Relaxed structures from a DFT study of a 3-layer stack of InSe in AbbA BccB AbbA stacking; sites lettered from the bottom, anions in capitals

They can include metastable forms, forms that only their symmetry keeps from distorting, and reference structures, such as a clean host or a free molecule. Many lattices were held, and may come from another functional.

A free-standing sheet (6 In and 6 Se atoms), relaxed in optB86b-vdW:
12
Lattice="3.4831 -2.011 0 3.4831 2.011 0 0 0 37" pbc="T T F"
Se 0 0 7.374
In 2.322 0 8.679
In 2.322 0 11.477
Se 0 0 12.784
Se 2.322 0 15.796
In 4.644 0 17.101
In 4.644 0 19.899
Se 2.322 0 21.204
Se 0 0 24.216
In 2.322 0 25.523
In 2.322 0 28.321
Se 0 0 29.626
